Relaxed structures from a DFT study of Zn on Ge's site at the 90° Shockley partial in Ge (Fd-3m)

They can include metastable forms and reference structures, such as a clean host or a free molecule. Learned potentials proposed many of the starting structures, and made any amorphous part.

The defect in the dipole's cell (Ge575Zn, charge +2), relaxed in r2SCAN:
576
Lattice="19.6782 -19.7375 0.0104 21.9969 19.7375 -0.0297 0 0 16.0607" pbc="T T T"
Ge 20.498 -16.857 0.014
Ge 22.783 -16.023 0.012
Ge 15.724 -13.575 0.01
Ge 22.687 -13.562 0.007
Ge 18.044 -12.745 0.011
Ge 24.967 -12.698 0.003
Ge 11.007 -10.306 0.015
Ge 18.012 -10.275 0.008
Ge 24.938 -10.254 0
Ge 20.334 -9.455 0.004
Ge 20.367 -6.989 0.007
Ge 15.726 -6.163 0
Ge 22.691 -6.165 0
Ge 29.56 -6.206 0.011
Ge 8.616 -6.148 0.008
Ge 29.605 -3.763 0.02
Ge 36.296 -3.758 -0.003
Ge 8.53 -3.669 -0.001
Ge 15.831 -3.69 0.003
Ge 22.804 -3.699 0.005
Ge 3.833 -2.879 0.022
Ge 18.201 -2.879 0
Ge 25.135 -2.878 -0.007
Ge 18.522 -0.424 0.009
Ge 1.131 0.412 0.031
Ge 20.856 0.416 -0.011
Ge 35.509 2.8 -0.003
Ge 7.671 2.919 -0.006
Ge 21.156 2.871 0.001
Ge 14.359 3.022 0.014
Ge 30.643 3.548 0.026
Ge 23.504 3.698 -0.002
Ge 37.815 3.692 -0.011
Ge 16.66 3.77 -0.001
Ge 30.658 6.064 0.015
Ge 16.723 6.209 0.004
Ge 23.616 6.162 -0.001
Ge 33 6.921 -0.009
Ge 19.028 7.01 -0.004
Ge 25.958 6.969 0
Ge 25.987 9.441 -0.002
Ge 12.158 9.471 -0.015
Ge 19.05 9.461 0.002
Ge 14.456 10.273 0.018
Ge 21.355 10.283 -0.007
Ge 28.321 10.254 0.008
Ge 21.318 12.744 -0.007
Ge 28.294 12.736 -0.004
Ge 16.716 13.539 -0.01
Ge 23.625 13.563 -0.01
Ge 23.524 16.026 -0.011
Ge 18.89 16.837 -0.011
Ge 31.844 -2.872 0.093
Ge 3.496 -0.413 0.083
Ge 7.951 0.448 0.071
Ge 14.428 12.714 0.053
Ge 13.925 0.644 0.273
Zn 32.502 -0.57 0.686
Ge 11.603 0.651 1.303
Ge 34.743 -0.521 1.828
Ge 11.041 3.005 1.839
Ge 12.196 -6.089 1.943
Ge 12.232 -3.582 1.876
Ge 24.346 0.399 1.937
Ge 8.715 7.073 1.935
Ge 17.035 -16.857 2.019
Ge 19.334 -16.021 2.022
Ge 19.225 -13.561 2.016
Ge 26.121 -13.522 1.996
Ge 14.5 -12.804 2.017
Ge 21.529 -12.737 2.012
Ge 14.496 -10.305 2.009
Ge 21.493 -10.276 2.01
Ge 28.377 -10.237 1.981
Ge 16.834 -9.468 2.017
Ge 30.692 -9.477 1.999
Ge 9.84 -9.445 2.023
Ge 23.797 -9.443 2.008
Ge 16.869 -6.986 2.021
Ge 23.826 -6.989 2.01
Ge 30.689 -7.049 2.007
Ge 9.844 -6.933 2.011
Ge 19.213 -6.172 2.014
Ge 26.134 -6.172 1.998
Ge 5.036 -3.69 2.035
Ge 19.324 -3.701 2.021
Ge 26.227 -3.719 2.008
Ge 21.672 -2.876 2.007
Ge 28.533 -2.916 2.03
Ge 35.216 -2.922 2.024
Ge 7.359 -2.829 2.043
Ge 14.674 -2.818 1.986
Ge 28.856 -0.456 1.985
Ge 21.972 -0.419 1.991
Ge 17.489 0.423 2.036
Ge 39.366 0.415 1.988
Ge 4.263 2.888 2.014
Ge 17.719 2.884 2.013
Ge 24.665 2.855 1.994
Ge 34.175 3.507 2.002
Ge 27.061 3.635 1.987
Ge 20.04 3.704 2.007
Ge 6.509 3.77 1.978
Ge 13.271 3.901 1.992
Ge 34.158 6.035 1.995
Ge 27.134 6.119 1.997
Ge 20.15 6.165 2.007
Ge 13.298 6.309 2.007
Ge 29.497 6.908 2.033
Ge 15.607 7.044 2.008
Ge 22.47 6.992 2.003
Ge 29.511 9.417 2.012
Ge 15.611 9.476 2.021
Ge 22.504 9.457 2.004
Ge 17.906 10.291 2.005
Ge 24.827 10.277 2.001
Ge 17.863 12.738 2.005
Ge 24.8 12.746 2.001
Ge 20.156 13.559 2.001
Ge 27.121 13.576 2.002
Ge 20.048 16.013 1.995
Ge 22.334 16.847 1.994
Ge 22.016 19.312 2
Ge 32.963 -6.201 2.072
Ge 32.923 -3.748 2.106
Ge 15.176 -0.384 2.084
Ge 4.673 0.434 2.087
Ge 31.736 2.689 2.093
Ge 7.085 -0.356 2.196
Ge 31.173 0.233 2.504
Ge 11.741 -0.356 3.604
Ge 11.129 -2.767 3.909
Ge 27.665 0.363 3.943
Ge 35.828 0.368 3.855
Ge 9.887 3.855 3.86
Ge 9.87 6.281 3.921
Ge 20.506 -16.852 4.03
Ge 22.789 -16.014 4.03
Ge 15.726 -13.58 4.02
Ge 22.683 -13.56 4.021
Ge 18.045 -12.751 4.022
Ge 24.973 -12.729 4.014
Ge 11.004 -10.311 4.026
Ge 18.015 -10.282 4.02
Ge 24.934 -10.282 4.013
Ge 20.336 -9.462 4.016
Ge 27.228 -9.462 3.994
Ge 13.331 -9.436 4.008
Ge 20.369 -6.997 4.018
Ge 27.232 -7.032 4.008
Ge 13.348 -6.93 3.986
Ge 29.542 -6.291 4.009
Ge 22.687 -6.169 4.013
Ge 8.685 -6.061 4.029
Ge 15.708 -6.134 4.025
Ge 29.562 -3.882 4.024
Ge 36.32 -3.761 4.029
Ge 15.785 -3.65 4.034
Ge 22.795 -3.709 4.015
Ge 8.671 -3.538 4.023
Ge 3.805 -2.888 4.031
Ge 18.178 -2.864 4.027
Ge 25.113 -2.889 4.008
Ge 3.476 -0.422 4.035
Ge 25.35 -0.432 3.99
Ge 38.211 -0.431 3.965
Ge 1.149 0.421 4.013
Ge 20.87 0.413 4.03
Ge 28.17 2.796 4.035
Ge 35.499 2.827 3.991
Ge 14.293 2.911 3.978
Ge 21.167 2.871 4.013
Ge 7.62 3.019 4.012
Ge 16.604 3.715 4.012
Ge 23.516 3.694 3.998
Ge 37.815 3.69 3.992
Ge 16.7 6.172 4.016
Ge 23.627 6.165 4.006
Ge 32.997 6.914 4.008
Ge 19.01 6.987 4.009
Ge 25.971 6.975 3.998
Ge 12.159 7.078 4.009
Ge 19.039 9.442 4.009
Ge 12.152 9.5 4.018
Ge 26.006 9.456 4.003
Ge 14.459 10.274 4.023
Ge 21.345 10.271 4.01
Ge 28.345 10.288 4.009
Ge 14.438 12.707 4.049
Ge 21.309 12.732 4.008
Ge 28.341 12.787 4.004
Ge 16.722 13.536 4.024
Ge 23.615 13.552 4.005
Ge 23.504 16.013 4.001
Ge 18.898 16.848 4.002
Ge 18.499 -0.408 4.086
Ge 14.034 0.447 4.062
Ge 30.618 3.535 4.119
Ge 30.649 6.058 4.069
Ge 31.789 -2.97 4.172
Ge 8.05 0.63 4.297
Ge 31.193 -0.633 4.811
Ge 10.36 0.639 5.338
Ge 28.877 -0.645 5.792
Ge 10.923 2.982 5.868
Ge 17.017 -16.863 6.036
Ge 19.321 -16.031 6.038
Ge 19.217 -13.567 6.034
Ge 26.118 -13.51 6.037
Ge 14.549 -12.745 6.027
Ge 21.523 -12.746 6.03
Ge 14.521 -10.266 6.014
Ge 21.484 -10.285 6.028
Ge 28.382 -10.254 5.999
Ge 9.838 -9.45 6.035
Ge 16.853 -9.45 6.024
Ge 23.788 -9.46 6.019
Ge 30.682 -9.453 6.031
Ge 16.884 -6.979 6.022
Ge 23.808 -7.011 6.024
Ge 30.679 -7.029 6.041
Ge 9.843 -6.943 6.033
Ge 19.224 -6.169 6.022
Ge 26.113 -6.208 6.015
Ge 12.19 -6.095 6.008
Ge 26.171 -3.772 6.024
Ge 5.019 -3.711 6.028
Ge 19.336 -3.705 6.025
Ge 12.218 -3.591 5.984
Ge 28.47 -3.027 6.011
Ge 21.681 -2.875 6.021
Ge 35.177 -2.916 6.025
Ge 7.322 -2.824 6.019
Ge 21.98 -0.42 6.036
Ge 34.91 -0.444 5.953
Ge 24.31 0.42 6.013
Ge 39.379 0.412 5.961
Ge 4.267 2.899 6.028
Ge 17.705 2.877 6.025
Ge 24.637 2.873 6.021
Ge 13.232 3.746 5.993
Ge 20.036 3.697 6.014
Ge 27.01 3.678 6.013
Ge 34.315 3.664 6.025
Ge 6.52 3.79 6.041
Ge 34.226 6.139 6.015
Ge 13.267 6.194 6.003
Ge 20.146 6.162 6.018
Ge 27.114 6.15 6.019
Ge 8.729 7.049 5.954
Ge 15.571 7.003 6.017
Ge 22.471 6.982 6.012
Ge 29.468 6.95 6.042
Ge 15.591 9.449 6.032
Ge 22.504 9.448 6.015
Ge 29.5 9.443 6.024
Ge 17.899 10.252 6.017
Ge 24.826 10.263 6.012
Ge 17.871 12.697 6.015
Ge 24.794 12.733 6.01
Ge 20.155 13.556 6.015
Ge 27.113 13.558 6.009
Ge 20.057 16.016 6.009
Ge 22.344 16.848 6.011
Ge 22.055 19.32 5.995
Ge 32.978 -6.251 6.073
Ge 32.952 -3.826 6.127
Ge 14.629 -2.816 6.066
Ge 6.806 -0.385 6.126
Ge 4.503 0.429 6.068
Ge 17.316 0.43 6.094
Ge 31.989 2.797 6.13
Ge 14.892 -0.347 6.202
Ge 32.636 0.394 6.459
Ge 10.228 -0.39 7.618
Ge 10.853 -2.804 7.916
Ge 27.913 0.349 7.868
Ge 36.041 0.374 7.938
Ge 9.889 3.841 7.907
Ge 20.504 -16.855 8.047
Ge 22.787 -16.02 8.044
Ge 15.728 -13.568 8.042
Ge 22.689 -13.558 8.038
Ge 18.046 -12.741 8.042
Ge 24.97 -12.694 8.034
Ge 11.005 -10.3 8.046
Ge 18.013 -10.271 8.039
Ge 24.943 -10.248 8.032
Ge 13.341 -9.457 8.024
Ge 20.335 -9.453 8.035
Ge 27.245 -9.431 8.005
Ge 13.373 -6.968 8.001
Ge 20.367 -6.987 8.038
Ge 27.268 -6.989 8.024
Ge 15.726 -6.161 8.031
Ge 22.69 -6.164 8.031
Ge 29.575 -6.185 8.043
Ge 8.615 -6.147 8.038
Ge 36.322 -3.789 8.012
Ge 8.53 -3.67 8.029
Ge 15.829 -3.689 8.034
Ge 22.798 -3.699 8.037
Ge 18.199 -2.878 8.031
Ge 25.127 -2.877 8.025
Ge 18.519 -0.423 8.04
Ge 25.5 -0.428 7.967
Ge 38.348 -0.432 7.992
Ge 20.851 0.418 8.02
Ge 28.204 2.814 7.988
Ge 35.519 2.814 8.036
Ge 7.672 2.917 8.024
Ge 21.152 2.873 8.031
Ge 14.359 3.022 8.043
Ge 23.498 3.7 8.026
Ge 37.824 3.702 8.026
Ge 16.659 3.772 8.027
Ge 30.648 6.086 8.039
Ge 16.722 6.212 8.03
Ge 23.613 6.164 8.029
Ge 9.862 6.264 7.964
Ge 32.996 6.932 8.019
Ge 12.161 7.042 8.003
Ge 19.029 7.008 8.026
Ge 25.955 6.97 8.028
Ge 25.986 9.442 8.027
Ge 12.157 9.464 8.013
Ge 19.051 9.458 8.03
Ge 14.457 10.264 8.042
Ge 21.356 10.28 8.023
Ge 28.319 10.256 8.033
Ge 21.32 12.741 8.022
Ge 28.293 12.737 8.023
Ge 16.725 13.512 8.013
Ge 23.627 13.56 8.02
Ge 23.525 16.023 8.02
Ge 18.9 16.835 8.016
Ge 29.612 -3.739 8.054
Ge 3.834 -2.882 8.053
Ge 3.505 -0.415 8.115
Ge 1.147 0.415 8.068
Ge 7.951 0.447 8.101
Ge 30.619 3.585 8.058
Ge 14.434 12.698 8.076
Ge 31.924 -2.972 8.171
Ge 13.926 0.643 8.303
Ge 32.501 -0.635 8.725
Ge 11.604 0.649 9.332
Ge 34.806 -0.634 9.775
Ge 12.232 -3.58 9.907
Ge 11.042 3.002 9.869
Ge 19.227 -13.559 10.047
Ge 26.12 -13.526 10.027
Ge 14.499 -12.8 10.048
Ge 21.53 -12.735 10.043
Ge 14.496 -10.302 10.039
Ge 21.495 -10.274 10.04
Ge 28.374 -10.247 10.011
Ge 16.833 -9.467 10.047
Ge 30.687 -9.49 10.027
Ge 23.798 -9.44 10.039
Ge 30.681 -7.071 10.037
Ge 23.828 -6.985 10.039
Ge 9.844 -6.93 10.043
Ge 19.211 -6.171 10.044
Ge 26.138 -6.168 10.029
Ge 12.196 -6.086 9.974
Ge 26.233 -3.712 10.035
Ge 35.224 -3.026 10.043
Ge 21.667 -2.875 10.038
Ge 14.674 -2.816 10.018
Ge 21.961 -0.417 10.026
Ge 28.799 -0.448 9.989
Ge 24.328 0.407 9.974
Ge 39.38 0.416 10.02
Ge 4.264 2.885 10.045
Ge 17.718 2.887 10.043
Ge 24.657 2.862 10.025
Ge 34.168 3.525 10.03
Ge 27.049 3.645 10.019
Ge 20.04 3.706 10.039
Ge 6.51 3.767 10.008
Ge 13.271 3.9 10.023
Ge 34.155 6.047 10.022
Ge 27.129 6.128 10.027
Ge 20.148 6.166 10.038
Ge 13.299 6.307 10.037
Ge 15.608 7.041 10.037
Ge 22.469 6.992 10.035
Ge 8.713 7.067 9.965
Ge 29.507 9.428 10.04
Ge 15.613 9.472 10.05
Ge 22.504 9.457 10.036
Ge 17.908 10.284 10.035
Ge 24.827 10.275 10.033
Ge 17.867 12.73 10.037
Ge 24.8 12.745 10.032
Ge 20.158 13.556 10.03
Ge 27.121 13.574 10.033
Ge 20.05 16.01 10.026
Ge 22.335 16.844 10.024
Ge 22.025 19.31 10.03
Ge 17.041 -16.857 10.052
Ge 19.337 -16.019 10.054
Ge 9.839 -9.441 10.055
Ge 16.869 -6.985 10.051
Ge 32.97 -6.276 10.119
Ge 5.036 -3.692 10.066
Ge 19.321 -3.701 10.052
Ge 28.545 -2.91 10.068
Ge 7.359 -2.831 10.074
Ge 15.177 -0.383 10.116
Ge 4.677 0.432 10.12
Ge 17.489 0.426 10.069
Ge 31.704 2.765 10.133
Ge 29.489 6.925 10.06
Ge 32.953 -3.854 10.179
Ge 7.088 -0.358 10.227
Ge 31.091 0.357 10.426
Ge 11.741 -0.356 11.636
Ge 11.128 -2.767 11.941
Ge 35.781 0.347 11.87
Ge 9.888 3.851 11.89
Ge 15.72 -13.588 12.05
Ge 24.972 -12.73 12.044
Ge 18.013 -10.286 12.05
Ge 24.932 -10.283 12.043
Ge 20.334 -9.463 12.046
Ge 27.226 -9.464 12.023
Ge 13.332 -9.434 12.038
Ge 20.369 -6.997 12.047
Ge 27.231 -7.034 12.038
Ge 13.348 -6.928 12.016
Ge 29.54 -6.298 12.037
Ge 22.688 -6.167 12.042
Ge 22.798 -3.706 12.043
Ge 25.118 -2.883 12.034
Ge 25.355 -0.423 12.017
Ge 38.188 -0.438 11.966
Ge 1.151 0.42 12.044
Ge 27.673 0.375 11.977
Ge 35.482 2.815 12.011
Ge 14.293 2.911 12.01
Ge 21.168 2.873 12.046
Ge 7.62 3.017 12.043
Ge 16.604 3.717 12.044
Ge 23.517 3.696 12.035
Ge 37.803 3.679 12.018
Ge 16.699 6.173 12.049
Ge 23.626 6.166 12.039
Ge 9.87 6.277 11.951
Ge 32.996 6.918 12.04
Ge 19.01 6.989 12.042
Ge 25.971 6.976 12.033
Ge 12.159 7.072 12.04
Ge 19.038 9.444 12.044
Ge 12.152 9.493 12.047
Ge 26.006 9.457 12.036
Ge 21.344 10.271 12.042
Ge 28.345 10.288 12.044
Ge 21.308 12.731 12.041
Ge 28.341 12.787 12.037
Ge 23.614 13.551 12.037
Ge 23.503 16.012 12.033
Ge 18.898 16.845 12.032
Ge 20.508 -16.853 12.06
Ge 22.79 -16.015 12.06
Ge 22.683 -13.56 12.051
Ge 18.04 -12.755 12.051
Ge 11.005 -10.309 12.057
Ge 8.684 -6.061 12.061
Ge 15.708 -6.133 12.056
Ge 29.571 -3.89 12.055
Ge 36.325 -3.77 12.084
Ge 15.785 -3.65 12.066
Ge 8.671 -3.538 12.055
Ge 3.805 -2.89 12.063
Ge 18.177 -2.863 12.059
Ge 3.478 -0.424 12.067
Ge 18.499 -0.407 12.12
Ge 14.033 0.448 12.094
Ge 20.871 0.415 12.068
Ge 28.167 2.813 12.063
Ge 30.64 6.087 12.099
Ge 14.465 10.252 12.064
Ge 14.446 12.676 12.098
Ge 16.721 13.525 12.054
Ge 31.805 -2.998 12.194
Ge 30.602 3.587 12.162
Ge 8.05 0.628 12.329
Ge 31.272 -0.63 12.716
Ge 10.36 0.639 13.37
Ge 28.945 -0.644 13.783
Ge 10.923 2.982 13.9
Ge 14.518 -10.273 14.044
Ge 28.381 -10.254 14.029
Ge 23.786 -9.46 14.048
Ge 26.112 -6.203 14.042
Ge 12.19 -6.096 14.039
Ge 26.179 -3.764 14.047
Ge 12.218 -3.591 14.015
Ge 28.48 -3.022 14.036
Ge 34.884 -0.444 13.98
Ge 39.35 0.405 13.978
Ge 13.232 3.746 14.026
Ge 20.037 3.698 14.047
Ge 34.218 6.122 14.044
Ge 13.267 6.194 14.036
Ge 8.729 7.047 13.983
Ge 22.471 6.983 14.045
Ge 22.503 9.449 14.048
Ge 24.827 10.264 14.045
Ge 24.794 12.733 14.042
Ge 20.151 13.557 14.046
Ge 27.113 13.558 14.042
Ge 20.052 16.017 14.045
Ge 22.341 16.849 14.042
Ge 22.037 19.317 14.016
Ge 17.011 -16.868 14.06
Ge 19.316 -16.035 14.064
Ge 19.214 -13.571 14.063
Ge 26.118 -13.51 14.066
Ge 14.542 -12.756 14.057
Ge 21.52 -12.748 14.06
Ge 21.483 -10.286 14.058
Ge 9.839 -9.453 14.067
Ge 16.851 -9.455 14.054
Ge 30.683 -9.458 14.059
Ge 16.884 -6.982 14.052
Ge 23.808 -7.009 14.052
Ge 30.678 -7.03 14.071
Ge 9.843 -6.945 14.065
Ge 32.978 -6.254 14.108
Ge 19.225 -6.17 14.052
Ge 5.018 -3.711 14.06
Ge 19.339 -3.705 14.055
Ge 21.685 -2.875 14.051
Ge 35.152 -2.913 14.058
Ge 7.322 -2.824 14.05
Ge 14.629 -2.817 14.097
Ge 21.992 -0.421 14.068
Ge 4.503 0.429 14.099
Ge 17.316 0.43 14.126
Ge 24.33 0.416 14.052
Ge 31.965 2.758 14.125
Ge 4.267 2.899 14.058
Ge 17.705 2.877 14.057
Ge 24.643 2.872 14.054
Ge 34.293 3.637 14.052
Ge 27.017 3.676 14.054
Ge 6.52 3.79 14.071
Ge 27.116 6.149 14.053
Ge 20.146 6.163 14.051
Ge 29.472 6.949 14.084
Ge 15.572 6.999 14.055
Ge 15.593 9.443 14.073
Ge 29.5 9.442 14.061
Ge 17.896 10.258 14.052
Ge 17.864 12.705 14.056
Ge 32.919 -3.825 14.185
Ge 6.804 -0.384 14.159
Ge 14.892 -0.347 14.233
Ge 32.603 0.342 14.482
Ge 10.228 -0.389 15.65
Ge 10.854 -2.805 15.947
Ge 27.983 0.329 15.898
Ge 9.888 3.843 15.938
Ge 27.239 -9.439 16.034
Ge 13.374 -6.97 16.03
Ge 25.546 -0.434 15.997
Ge 38.326 -0.435 16.018
Ge 36.012 0.356 15.991
Ge 28.223 2.801 16.02
Ge 9.862 6.268 15.995
Ge 12.161 7.044 16.035
Ge 13.342 -9.461 16.054
Ge 27.256 -6.999 16.052
